Relaxed structures from a DFT study of an adatom of Ti on free-standing monolayer GaS

They can include metastable forms and reference structures, such as a clean host or a free molecule. Learned potentials proposed many of the starting structures, and made any amorphous part.

A slab (Ga72S72Ti, charge +1, net moment 1 μB), relaxed in r2SCAN+rVV10:
145
Lattice="21.4627 0 0 -10.7314 18.5873 0 0 0 21" pbc="T T F"
S -8.855 17.496 7.678
S 8.854 17.495 7.676
S 0 2.092 7.797
S 7.146 8.242 7.847
S 10.732 8.24 7.837
S 14.317 8.241 7.847
S -5.353 11.342 7.832
S 5.353 11.342 7.831
S 8.936 11.332 7.815
S 12.527 11.332 7.816
S -7.13 14.427 7.816
S 7.129 14.426 7.815
S 10.732 14.424 7.789
S -3.568 14.454 7.841
S 3.567 14.454 7.841
S 3.545 2.077 7.943
S 7.142 2.067 7.875
S 10.732 2.063 7.87
S 14.322 2.067 7.875
S 17.919 2.077 7.945
S 5.361 5.15 7.866
S 16.102 5.149 7.867
S 8.941 5.152 7.859
S 12.523 5.152 7.86
S -3.566 8.248 7.855
S 0 8.249 7.871
S 3.566 8.248 7.854
S -1.785 11.352 7.855
S 1.784 11.352 7.855
S 0 14.459 7.853
S -5.359 17.56 7.864
S -1.789 17.559 7.861
S 1.789 17.559 7.861
S 5.359 17.56 7.864
S -1.78 5.132 7.961
S 1.78 5.132 7.96
Ga 10.731 18.49 8.535
Ga 8.933 15.461 8.827
Ga 12.529 15.462 8.828
Ga 7.164 0.004 8.942
Ga 10.731 -0.001 8.94
Ga 14.298 0.004 8.943
Ga 8.943 3.096 8.943
Ga 12.521 3.096 8.943
Ga 7.155 6.185 8.934
Ga 10.732 6.184 8.928
Ga 14.308 6.185 8.935
Ga -5.361 9.283 8.918
Ga -1.788 9.291 8.938
Ga 1.788 9.291 8.938
Ga 5.361 9.283 8.917
Ga 8.942 9.271 8.906
Ga 12.521 9.271 8.907
Ga -3.576 12.386 8.917
Ga 0 12.392 8.928
Ga 3.576 12.386 8.916
Ga 7.148 12.359 8.893
Ga 10.731 12.352 8.876
Ga 14.315 12.36 8.894
Ga -5.355 15.476 8.907
Ga -1.787 15.489 8.928
Ga 1.786 15.489 8.928
Ga 5.355 15.476 8.907
Ga -7.167 18.56 8.908
Ga 7.168 18.559 8.908
Ga -1.734 3.063 9.021
Ga 1.736 3.063 9.019
Ga 5.374 3.107 8.967
Ga 16.09 3.106 8.968
Ga 0 6.218 8.994
Ga 3.599 6.203 8.954
Ga 17.865 6.202 8.955
Ga -0.007 0.012 10.924
Ga 8.945 9.275 11.345
Ga 12.518 9.275 11.345
Ga 10.731 12.333 11.315
Ga 7.154 12.366 11.33
Ga 14.308 12.368 11.331
Ga 8.956 15.406 11.273
Ga 12.505 15.408 11.274
Ga -5.365 15.482 11.342
Ga 5.364 15.481 11.342
Ga 3.597 0.014 11.361
Ga 7.165 0.007 11.379
Ga 10.731 0 11.378
Ga 14.297 0.007 11.379
Ga 17.865 0.011 11.361
Ga 5.383 3.119 11.403
Ga 8.945 3.098 11.382
Ga 12.518 3.098 11.383
Ga 16.082 3.118 11.405
Ga 3.622 6.249 11.381
Ga 7.163 6.193 11.374
Ga 10.732 6.189 11.366
Ga 14.301 6.193 11.375
Ga 17.842 6.248 11.383
Ga 0 6.256 11.422
Ga -5.374 9.306 11.357
Ga -1.794 9.314 11.378
Ga 1.794 9.314 11.378
Ga 5.374 9.305 11.356
Ga -3.582 12.398 11.355
Ga 0 12.403 11.365
Ga 3.582 12.398 11.355
Ga -1.79 15.493 11.366
Ga 1.789 15.493 11.366
Ga -1.749 3.152 11.494
Ga 1.752 3.154 11.492
S 7.158 8.264 12.432
S 10.731 8.257 12.431
S 14.305 8.264 12.433
S 8.944 11.346 12.411
S 12.518 11.347 12.412
S -5.376 11.37 12.43
S -1.795 11.382 12.44
S 1.795 11.381 12.44
S 5.375 11.369 12.429
S -7.172 14.447 12.391
S 7.171 14.445 12.39
S 10.731 14.42 12.378
S -3.589 14.463 12.434
S 0 14.465 12.442
S 3.588 14.462 12.433
S -8.949 17.488 12.405
S -5.375 17.549 12.431
S 5.373 17.548 12.431
S 8.942 17.48 12.41
S 3.567 2.057 12.462
S 7.155 2.063 12.468
S 10.732 2.062 12.456
S 14.308 2.063 12.469
S 17.899 2.055 12.463
S 5.377 5.176 12.475
S 8.947 5.163 12.451
S 12.516 5.163 12.452
S 16.087 5.176 12.477
S -1.834 5.256 12.468
S 1.836 5.257 12.467
S -3.594 8.302 12.459
S 0 8.314 12.481
S 3.595 8.302 12.458
S -1.791 17.553 12.453
S 1.79 17.553 12.453
S 0.004 2.561 12.955
Ti -0.004 0.245 13.324

A slab (Ga72S72Ti, charge +1, net moment 3 μB), relaxed in r2SCAN+rVV10:
145
Lattice="21.4627 0 0 -10.7314 18.5873 0 0 0 21" pbc="T T F"
S 0.022 2.077 7.403
S 17.864 2.078 7.401
S -1.788 5.199 7.413
S -8.91 17.536 7.414
S 5.332 17.535 7.411
S 8.944 17.53 7.398
S 3.582 2.07 7.476
S 7.156 2.067 7.477
S 10.729 2.067 7.477
S 14.302 2.07 7.473
S 1.795 5.164 7.476
S 5.369 5.164 7.479
S 8.942 5.164 7.48
S 12.516 5.165 7.478
S 16.09 5.166 7.474
S -3.581 8.269 7.466
S 0.004 8.268 7.466
S 3.581 8.261 7.476
S 7.156 8.259 7.48
S 10.73 8.26 7.48
S 14.305 8.261 7.476
S -5.366 11.358 7.473
S -1.788 11.361 7.47
S 1.79 11.357 7.473
S 5.368 11.355 7.477
S 8.943 11.353 7.478
S 12.519 11.356 7.476
S -7.148 14.448 7.466
S 3.573 14.448 7.466
S 7.156 14.449 7.473
S 10.73 14.448 7.474
S -3.575 14.456 7.47
S -0.001 14.455 7.47
S -5.357 17.555 7.469
S -1.789 17.556 7.473
S 1.78 17.554 7.467
Ga -1.788 3.118 8.414
Ga -10.715 18.576 8.414
Ga 7.137 18.576 8.408
Ga 7.16 0.002 8.549
Ga 10.727 0.001 8.548
Ga 1.791 3.099 8.53
Ga 16.094 3.099 8.527
Ga -3.577 6.206 8.524
Ga 0 6.205 8.524
Ga 14.299 6.202 8.55
Ga -1.788 9.299 8.539
Ga 1.793 9.296 8.547
Ga 16.093 9.297 8.547
Ga -7.153 12.386 8.547
Ga -3.576 12.392 8.546
Ga 0.001 12.391 8.546
Ga 3.577 12.386 8.547
Ga -8.933 15.483 8.523
Ga -5.361 15.486 8.541
Ga -1.788 15.489 8.546
Ga 1.785 15.486 8.54
Ga 5.357 15.483 8.524
Ga 8.942 15.488 8.524
Ga -7.147 18.583 8.527
Ga 3.569 18.583 8.524
Ga 5.376 3.102 8.551
Ga 8.943 3.1 8.554
Ga 12.51 3.103 8.55
Ga 3.586 6.201 8.551
Ga 7.158 6.197 8.556
Ga 10.727 6.197 8.556
Ga 5.369 9.291 8.553
Ga 8.943 9.289 8.556
Ga 12.517 9.291 8.553
Ga 7.155 12.38 8.551
Ga 10.732 12.379 8.55
Ga -1.787 3.156 10.841
Ga -10.681 18.559 10.842
Ga 7.104 18.557 10.835
Ga 3.588 -0.001 10.966
Ga 7.159 0.001 10.987
Ga 10.728 0.001 10.986
Ga 14.298 -0.001 10.963
Ga 1.837 3.127 10.98
Ga 5.38 3.104 10.99
Ga 8.943 3.1 10.992
Ga 12.505 3.104 10.988
Ga 16.044 3.127 10.977
Ga -3.582 6.207 10.963
Ga 0.004 6.208 10.964
Ga 3.59 6.204 10.989
Ga 7.158 6.197 10.995
Ga 10.727 6.197 10.994
Ga 14.294 6.205 10.988
Ga -5.369 9.296 10.985
Ga -1.788 9.299 10.977
Ga 1.793 9.296 10.985
Ga 5.369 9.291 10.992
Ga 8.943 9.288 10.995
Ga 12.517 9.292 10.992
Ga -7.153 12.387 10.985
Ga -3.576 12.392 10.984
Ga 0.001 12.392 10.984
Ga 3.578 12.386 10.985
Ga 7.155 12.375 10.989
Ga 10.733 12.374 10.988
Ga 8.943 15.429 10.975
Ga -8.934 15.478 10.962
Ga -5.361 15.486 10.979
Ga -1.787 15.489 10.984
Ga 1.786 15.486 10.978
Ga 5.359 15.48 10.964
S -0.06 2.03 11.966
S 17.944 2.03 11.958
S -1.789 5.143 12.025
S -8.961 17.563 12.025
S 5.385 17.565 12.024
S 8.942 17.623 11.96
S 3.578 2.059 12.061
S 7.155 2.064 12.068
S 10.731 2.063 12.068
S 14.307 2.058 12.06
S 1.782 5.168 12.061
S 5.365 5.162 12.07
S 8.943 5.162 12.071
S 12.52 5.163 12.07
S 16.102 5.168 12.058
S -3.575 8.255 12.052
S -0.002 8.256 12.052
S 3.577 8.261 12.068
S 7.154 8.26 12.071
S 10.732 8.261 12.071
S 14.309 8.262 12.067
S -5.364 11.359 12.061
S -1.788 11.357 12.058
S 1.789 11.359 12.061
S 5.366 11.358 12.067
S 8.944 11.358 12.071
S 12.522 11.359 12.067
S -7.158 14.46 12.053
S -3.578 14.457 12.059
S 0.003 14.458 12.059
S 3.583 14.461 12.052
S 7.15 14.459 12.058
S 10.738 14.459 12.057
S -5.372 17.555 12.053
S -1.788 17.553 12.063
S 1.796 17.555 12.052
Ti 19.662 1.029 13.602

A slab (Ga72S72Ti, charge +2, net moment 2 μB), relaxed in HSE06:
145
Lattice="21.5908 0 0 -10.7954 18.6982 0 0 0 21" pbc="T T F"
S 0.001 2.116 7.514
S -7.164 14.524 7.519
S 7.165 14.524 7.518
S 10.796 14.519 7.502
S -8.975 17.669 7.503
S 8.976 17.669 7.503
S 3.609 2.087 7.567
S 7.204 2.081 7.575
S 10.796 2.079 7.576
S 14.388 2.081 7.574
S 17.983 2.087 7.566
S -1.803 5.203 7.567
S 1.804 5.202 7.567
S 5.402 5.195 7.574
S 8.998 5.193 7.576
S 12.594 5.193 7.576
S 16.19 5.195 7.574
S -3.599 8.309 7.572
S 0.001 8.312 7.57
S 3.6 8.309 7.572
S 7.198 8.306 7.575
S 10.796 8.303 7.575
S 14.394 8.306 7.574
S -5.392 11.419 7.566
S -1.797 11.425 7.569
S 1.798 11.425 7.57
S 5.393 11.418 7.567
S 8.994 11.414 7.571
S 12.598 11.414 7.571
S -3.588 14.541 7.565
S 0.001 14.543 7.571
S 3.589 14.541 7.565
S -5.384 17.663 7.567
S -1.795 17.662 7.573
S 1.796 17.661 7.573
S 5.384 17.663 7.566
Ga 0.001 0.026 8.476
Ga -8.975 15.568 8.482
Ga 8.976 15.568 8.481
Ga 3.615 0.009 8.582
Ga 7.218 0.011 8.638
Ga 10.796 0.006 8.641
Ga 14.374 0.011 8.637
Ga 17.976 0.009 8.58
Ga -1.805 3.134 8.612
Ga 1.806 3.134 8.613
Ga 5.418 3.128 8.638
Ga 9.004 3.12 8.644
Ga 12.587 3.12 8.644
Ga 16.174 3.128 8.638
Ga 0.001 6.242 8.633
Ga 3.606 6.238 8.638
Ga 7.203 6.229 8.642
Ga 10.796 6.223 8.644
Ga 14.389 6.229 8.642
Ga 17.986 6.238 8.638
Ga -1.798 9.349 8.637
Ga 1.799 9.349 8.637
Ga 5.396 9.34 8.638
Ga 8.996 9.325 8.64
Ga 12.596 9.325 8.639
Ga 16.196 9.34 8.638
Ga 10.796 12.45 8.586
Ga -7.183 12.45 8.614
Ga -3.59 12.46 8.632
Ga 0.001 12.464 8.637
Ga 3.591 12.46 8.632
Ga 7.184 12.45 8.614
Ga -5.377 15.578 8.612
Ga -1.79 15.584 8.637
Ga 1.791 15.584 8.637
Ga 5.378 15.578 8.611
Ga 0.001 0.098 10.924
Ga -8.91 15.529 10.931
Ga 8.912 15.529 10.93
Ga 7.234 0.015 11.103
Ga 10.796 0.007 11.106
Ga 14.358 0.015 11.103
Ga 3.738 0.08 11.054
Ga 17.852 0.081 11.052
Ga -1.812 3.138 11.077
Ga 1.813 3.138 11.078
Ga 5.429 3.139 11.104
Ga 9.007 3.122 11.108
Ga 12.585 3.122 11.108
Ga 16.162 3.14 11.103
Ga -3.604 6.238 11.101
Ga 0.001 6.239 11.095
Ga 3.605 6.238 11.101
Ga 7.204 6.229 11.107
Ga 10.796 6.221 11.109
Ga 14.388 6.229 11.107
Ga -5.394 9.34 11.101
Ga -1.798 9.348 11.101
Ga 1.799 9.348 11.101
Ga 5.396 9.34 11.102
Ga 8.993 9.31 11.105
Ga 12.6 9.31 11.105
Ga 10.796 12.311 11.059
Ga -7.182 12.44 11.078
Ga 7.184 12.441 11.078
Ga -3.59 12.46 11.095
Ga 0.001 12.464 11.1
Ga 3.592 12.461 11.095
Ga -5.367 15.583 11.075
Ga -1.79 15.583 11.1
Ga 1.791 15.583 11.1
Ga 5.369 15.582 11.075
S 0 2.054 12.135
S -7.209 14.551 12.132
S 7.211 14.552 12.133
S 10.797 14.601 12.073
S -9.039 17.632 12.057
S 9.039 17.634 12.053
S 3.601 2.085 12.17
S 7.203 2.08 12.18
S 10.796 2.077 12.18
S 14.389 2.08 12.18
S 17.99 2.085 12.169
S -1.798 5.186 12.164
S 1.799 5.186 12.164
S 5.399 5.197 12.179
S 8.997 5.193 12.181
S 12.595 5.193 12.18
S 16.193 5.198 12.178
S -3.597 8.309 12.172
S 0.001 8.307 12.169
S 3.599 8.309 12.172
S 7.195 8.307 12.179
S 10.796 8.304 12.181
S 14.398 8.307 12.179
S -5.401 11.429 12.164
S -1.8 11.427 12.169
S 1.802 11.427 12.169
S 5.403 11.43 12.164
S 8.991 11.421 12.171
S 12.602 11.421 12.171
S -3.603 14.545 12.163
S 0.001 14.542 12.171
S 3.604 14.545 12.163
S -5.388 17.656 12.169
S -1.794 17.657 12.178
S 1.795 17.657 12.178
S 5.389 17.657 12.168
Ti 10.792 16.637 13.498

A slab (Ga72S72Ti, charge +2, net moment 2 μB), relaxed in HSE06:
145
Lattice="21.5908 0 0 -10.7954 18.6982 0 0 0 21" pbc="T T F"
S 0 2.143 7.46
S 17.976 2.087 7.55
S -8.938 17.626 7.46
S 8.939 17.626 7.459
S 3.616 2.087 7.553
S 7.206 2.079 7.577
S 10.796 2.077 7.583
S 14.385 2.079 7.578
S -1.805 5.21 7.571
S 1.806 5.21 7.57
S 5.404 5.2 7.577
S 8.999 5.195 7.581
S 12.593 5.195 7.581
S 16.188 5.2 7.578
S -3.6 8.313 7.585
S 0.001 8.316 7.581
S 3.601 8.313 7.585
S 7.197 8.31 7.582
S 10.796 8.307 7.581
S 14.394 8.31 7.583
S -5.396 11.423 7.586
S -1.799 11.427 7.587
S 1.799 11.427 7.587
S 5.396 11.423 7.585
S 8.994 11.418 7.578
S 12.598 11.418 7.578
S -7.185 14.529 7.572
S -3.593 14.54 7.581
S 0 14.542 7.587
S 3.594 14.54 7.581
S 7.186 14.528 7.57
S 10.796 14.524 7.553
S -5.379 17.657 7.571
S -1.795 17.659 7.586
S 1.796 17.659 7.586
S 5.38 17.656 7.571
Ga 0 -0.002 8.263
Ga 3.618 0.004 8.574
Ga 7.216 0.008 8.645
Ga 14.375 0.007 8.645
Ga 17.974 0.005 8.571
Ga 1.813 3.13 8.572
Ga 5.426 3.132 8.633
Ga 9.007 3.124 8.648
Ga 12.585 3.124 8.649
Ga 16.167 3.131 8.633
Ga 19.777 3.13 8.571
Ga 0.001 6.249 8.634
Ga 3.615 6.245 8.644
Ga 7.209 6.237 8.648
Ga 10.796 6.232 8.649
Ga 14.383 6.237 8.649
Ga 17.977 6.245 8.645
Ga 8.998 9.336 8.648
Ga 12.594 9.336 8.648
Ga 7.195 12.445 8.644
Ga 10.796 12.434 8.633
Ga 14.397 12.445 8.645
Ga -5.383 15.573 8.635
Ga 5.384 15.573 8.634
Ga 8.991 15.563 8.572
Ga 12.6 15.563 8.573
Ga 10.796 0.004 8.653
Ga 5.402 9.346 8.652
Ga 16.19 9.346 8.653
Ga -1.8 9.353 8.652
Ga 1.802 9.353 8.651
Ga -3.595 12.462 8.652
Ga 0 12.465 8.654
Ga 3.596 12.461 8.651
Ga -1.794 15.581 8.652
Ga 1.795 15.581 8.652
Ga -0.001 0.001 10.689
Ga 3.683 0.061 11.044
Ga 17.907 0.062 11.042
Ga 1.897 3.159 11.042
Ga 19.694 3.159 11.041
Ga 9.008 15.478 11.042
Ga 12.584 15.479 11.044
Ga 7.219 0.01 11.109
Ga 10.796 0.005 11.117
Ga 14.373 0.01 11.11
Ga 5.452 3.147 11.1
Ga 9.011 3.125 11.113
Ga 12.581 3.125 11.113
Ga 16.139 3.147 11.1
Ga 0.001 6.241 11.094
Ga 3.619 6.246 11.109
Ga 7.212 6.24 11.112
Ga 10.796 6.232 11.114
Ga 14.38 6.24 11.113
Ga 17.973 6.246 11.109
Ga 5.403 9.346 11.116
Ga 8.997 9.332 11.112
Ga 12.595 9.332 11.112
Ga 16.189 9.346 11.117
Ga -1.8 9.351 11.115
Ga 1.801 9.351 11.115
Ga 7.196 12.442 11.109
Ga 10.796 12.403 11.1
Ga 14.396 12.442 11.109
Ga -3.596 12.463 11.115
Ga 0 12.465 11.117
Ga 3.598 12.463 11.114
Ga -5.39 15.577 11.095
Ga -1.797 15.581 11.115
Ga 1.798 15.581 11.115
Ga 5.391 15.577 11.094
S 0 1.982 12.033
S -9.081 17.709 12.037
S 9.08 17.708 12.035
S 3.613 2.086 12.162
S 7.205 2.081 12.184
S 10.796 2.079 12.188
S 14.387 2.08 12.184
S 17.978 2.086 12.162
S -1.796 5.171 12.163
S 1.797 5.171 12.163
S 5.405 5.198 12.183
S 8.999 5.195 12.185
S 12.593 5.195 12.186
S 16.187 5.198 12.184
S -3.597 8.306 12.186
S 0.001 8.296 12.179
S 3.598 8.306 12.185
S 7.199 8.309 12.187
S 10.796 8.307 12.185
S 14.393 8.309 12.187
S -5.4 11.429 12.185
S -1.8 11.425 12.185
S 1.801 11.425 12.185
S 5.401 11.429 12.185
S 8.996 11.418 12.183
S 12.596 11.418 12.184
S -3.61 14.549 12.18
S 0 14.544 12.185
S 3.611 14.549 12.179
S 10.796 14.526 12.162
S -7.215 14.557 12.164
S 7.216 14.557 12.163
S -5.419 17.668 12.164
S -1.803 17.66 12.185
S 1.803 17.66 12.186
S 5.42 17.668 12.163
Ti 0 0.002 13.541

A slab (Ga72S72Ti, charge +1, net moment 3 μB), relaxed in HSE06:
145
Lattice="21.5908 0 0 -10.7954 18.6982 0 0 0 21" pbc="T T F"
S 0 2.115 7.471
S 3.607 2.082 7.51
S 7.201 2.079 7.524
S 10.796 2.078 7.524
S 14.39 2.079 7.525
S 17.984 2.082 7.512
S -1.803 5.204 7.518
S 1.804 5.204 7.517
S 5.401 5.196 7.523
S 8.998 5.194 7.524
S 12.594 5.195 7.524
S 16.19 5.196 7.524
S -3.599 8.313 7.524
S 0 8.313 7.524
S 3.6 8.312 7.523
S 7.198 8.31 7.524
S 10.796 8.309 7.524
S 14.394 8.31 7.525
S -5.396 11.424 7.524
S -1.799 11.427 7.525
S 1.799 11.427 7.525
S 5.397 11.424 7.524
S 8.996 11.422 7.524
S 12.596 11.422 7.524
S -7.19 14.535 7.518
S -3.596 14.541 7.524
S 0 14.543 7.525
S 3.596 14.541 7.525
S 7.19 14.535 7.518
S 10.796 14.533 7.512
S -8.964 17.641 7.473
S 8.964 17.641 7.472
S -5.386 17.657 7.518
S -1.796 17.659 7.524
S 1.797 17.659 7.525
S 5.387 17.658 7.519
Ga 0 0 8.394
Ga 3.615 0.003 8.558
Ga 7.208 0.003 8.588
Ga 10.796 0.002 8.591
Ga 14.383 0.003 8.589
Ga 17.977 0.004 8.559
Ga 1.811 3.128 8.556
Ga 5.41 3.123 8.584
Ga 9.002 3.12 8.59
Ga 12.59 3.12 8.591
Ga 16.181 3.124 8.585
Ga 19.781 3.128 8.557
Ga 0 6.24 8.582
Ga 3.607 6.24 8.587
Ga 7.203 6.235 8.59
Ga 10.796 6.233 8.591
Ga 14.388 6.235 8.591
Ga 17.984 6.241 8.588
Ga 5.4 9.348 8.59
Ga 8.998 9.342 8.59
Ga 12.594 9.342 8.59
Ga 16.192 9.348 8.591
Ga -1.8 9.351 8.59
Ga 1.801 9.351 8.59
Ga -3.597 12.463 8.59
Ga 0 12.465 8.591
Ga 3.597 12.463 8.59
Ga 7.195 12.454 8.588
Ga 10.796 12.451 8.585
Ga 14.397 12.454 8.588
Ga -5.391 15.578 8.583
Ga -1.796 15.582 8.59
Ga 1.797 15.581 8.591
Ga 5.391 15.578 8.584
Ga 8.992 15.566 8.558
Ga 12.6 15.566 8.559
Ga -0.001 0.001 10.823
Ga 3.65 0.033 11.023
Ga 7.213 0.004 11.05
Ga 17.941 0.034 11.024
Ga 1.854 3.143 11.022
Ga 5.425 3.132 11.048
Ga 19.737 3.144 11.023
Ga 0 6.238 11.043
Ga 3.61 6.244 11.049
Ga 10.796 12.434 11.049
Ga 9 15.521 11.024
Ga 12.592 15.521 11.024
Ga -5.393 15.579 11.044
Ga 5.393 15.579 11.045
Ga 10.796 0.002 11.053
Ga 14.379 0.004 11.051
Ga 9.004 3.121 11.052
Ga 12.587 3.121 11.053
Ga 16.166 3.132 11.05
Ga 7.206 6.237 11.052
Ga 10.796 6.233 11.054
Ga 14.386 6.237 11.053
Ga 17.981 6.244 11.05
Ga 5.4 9.348 11.053
Ga 8.997 9.34 11.053
Ga 12.594 9.34 11.053
Ga 16.191 9.348 11.053
Ga -1.8 9.351 11.052
Ga 1.801 9.351 11.052
Ga -3.597 12.463 11.052
Ga 0 12.465 11.053
Ga 3.598 12.463 11.052
Ga 7.193 12.45 11.05
Ga 14.398 12.45 11.051
Ga -1.797 15.582 11.052
Ga 1.797 15.581 11.053
S 0 2.063 12.041
S -9.01 17.668 12.04
S 9.009 17.668 12.041
S 3.608 2.083 12.118
S 7.203 2.079 12.12
S 10.796 2.078 12.123
S 14.389 2.079 12.122
S 17.984 2.083 12.12
S -1.802 5.192 12.112
S 1.803 5.191 12.111
S 5.402 5.198 12.12
S 8.998 5.195 12.122
S 12.593 5.195 12.123
S 16.19 5.198 12.121
S -3.599 8.311 12.122
S 0.001 8.305 12.117
S 3.6 8.311 12.121
S 7.198 8.31 12.122
S 10.796 8.308 12.122
S 14.394 8.31 12.123
S -5.397 11.425 12.122
S -1.799 11.426 12.12
S 1.8 11.426 12.12
S 5.398 11.425 12.122
S 8.995 11.421 12.121
S 12.597 11.421 12.121
S -7.2 14.542 12.113
S -3.602 14.545 12.117
S 0 14.543 12.12
S 3.603 14.545 12.118
S 7.201 14.541 12.113
S 10.796 14.532 12.119
S -5.397 17.663 12.113
S -1.798 17.659 12.122
S 1.798 17.659 12.122
S 5.398 17.663 12.114
Ti 0 0.001 13.529

A slab (Ga72S72Ti, charge +1, net moment 1 μB), relaxed in HSE06:
145
Lattice="21.5908 0 0 -10.7954 18.6982 0 0 0 21" pbc="T T F"
S -8.913 17.603 7.669
S 8.912 17.603 7.668
S 0 2.113 7.777
S 10.796 2.077 7.85
S 5.393 5.182 7.846
S 8.994 5.183 7.839
S 12.598 5.183 7.84
S 16.198 5.182 7.847
S -3.589 8.301 7.834
S 3.589 8.301 7.833
S 7.19 8.293 7.827
S 10.796 8.29 7.818
S 14.402 8.293 7.827
S -5.386 11.412 7.813
S -1.796 11.422 7.836
S 1.796 11.422 7.835
S 5.386 11.412 7.813
S 8.99 11.401 7.798
S 12.601 11.401 7.798
S -7.175 14.516 7.8
S -3.591 14.542 7.824
S 0 14.547 7.834
S 3.591 14.542 7.824
S 7.175 14.516 7.8
S 10.796 14.511 7.774
S -5.392 17.665 7.844
S -1.8 17.665 7.842
S 1.8 17.665 7.842
S 5.392 17.666 7.844
S 3.566 2.092 7.92
S 7.184 2.081 7.855
S 14.407 2.081 7.856
S 18.026 2.092 7.922
S -1.791 5.167 7.938
S 1.791 5.167 7.937
S 0 8.301 7.85
Ga 10.795 18.616 8.507
Ga 8.988 15.554 8.806
Ga 12.602 15.554 8.806
Ga 7.206 0.005 8.914
Ga 10.795 0.001 8.912
Ga 14.385 0.005 8.915
Ga 5.406 3.127 8.937
Ga 8.996 3.115 8.914
Ga 12.595 3.115 8.915
Ga 16.186 3.127 8.939
Ga 3.619 6.243 8.924
Ga 7.198 6.224 8.905
Ga 10.796 6.222 8.899
Ga 14.393 6.224 8.906
Ga 17.972 6.243 8.925
Ga -5.393 9.34 8.89
Ga -1.799 9.349 8.909
Ga 1.799 9.349 8.909
Ga 5.394 9.34 8.89
Ga 8.996 9.327 8.879
Ga 12.595 9.327 8.879
Ga 7.191 12.435 8.868
Ga 10.796 12.426 8.851
Ga 14.4 12.435 8.868
Ga -3.597 12.462 8.889
Ga 0 12.468 8.9
Ga 3.597 12.461 8.889
Ga -5.389 15.571 8.882
Ga -1.797 15.583 8.9
Ga 1.797 15.583 8.9
Ga 5.389 15.571 8.882
Ga -7.207 18.677 8.88
Ga 7.207 18.676 8.881
Ga -1.749 3.088 8.992
Ga 1.75 3.088 8.99
Ga 0 6.256 8.963
Ga 21.587 0.003 10.922
Ga 8.998 9.329 11.342
Ga 12.593 9.329 11.342
Ga 7.197 12.439 11.329
Ga 10.795 12.403 11.314
Ga 14.394 12.44 11.329
Ga 9.011 15.49 11.276
Ga 12.58 15.491 11.276
Ga -5.398 15.576 11.341
Ga 5.398 15.575 11.341
Ga 3.618 0.015 11.356
Ga 7.206 0.007 11.375
Ga 10.795 0.001 11.374
Ga 14.384 0.007 11.375
Ga 17.973 0.014 11.357
Ga 5.415 3.138 11.398
Ga 8.999 3.117 11.378
Ga 12.593 3.117 11.378
Ga 16.177 3.138 11.4
Ga 7.205 6.231 11.369
Ga 10.796 6.225 11.362
Ga 14.386 6.23 11.37
Ga 0 6.294 11.415
Ga 3.641 6.287 11.376
Ga 17.951 6.287 11.377
Ga -5.406 9.361 11.353
Ga -1.805 9.371 11.373
Ga 1.805 9.371 11.373
Ga 5.406 9.361 11.352
Ga -3.604 12.473 11.352
Ga 0 12.479 11.361
Ga 3.603 12.473 11.352
Ga -1.8 15.586 11.363
Ga 1.8 15.586 11.363
Ga -1.762 3.174 11.489
Ga 1.763 3.174 11.488
S 3.587 2.07 12.45
S 10.796 2.076 12.443
S 9 5.194 12.439
S 12.591 5.194 12.439
S 7.2 8.313 12.421
S 10.796 8.306 12.418
S 14.391 8.313 12.421
S -3.615 8.352 12.445
S 3.615 8.352 12.445
S -5.407 11.437 12.418
S 5.407 11.437 12.418
S 8.997 11.412 12.402
S 12.594 11.412 12.402
S -1.805 11.451 12.428
S 1.805 11.45 12.428
S -7.214 14.53 12.384
S 7.213 14.529 12.384
S 10.795 14.5 12.374
S -3.61 14.55 12.422
S 0 14.553 12.43
S 3.61 14.55 12.422
S -9.007 17.59 12.383
S 9.004 17.587 12.386
S -5.409 17.656 12.42
S -1.802 17.659 12.44
S 1.802 17.659 12.44
S 5.409 17.655 12.42
S 7.198 2.076 12.455
S 14.393 2.076 12.456
S 18.004 2.069 12.451
S 5.408 5.208 12.461
S 16.183 5.208 12.462
S -1.844 5.288 12.454
S 1.845 5.288 12.453
S 0 8.364 12.465
S 0.002 2.582 12.94
Ti -0.001 0.254 13.332
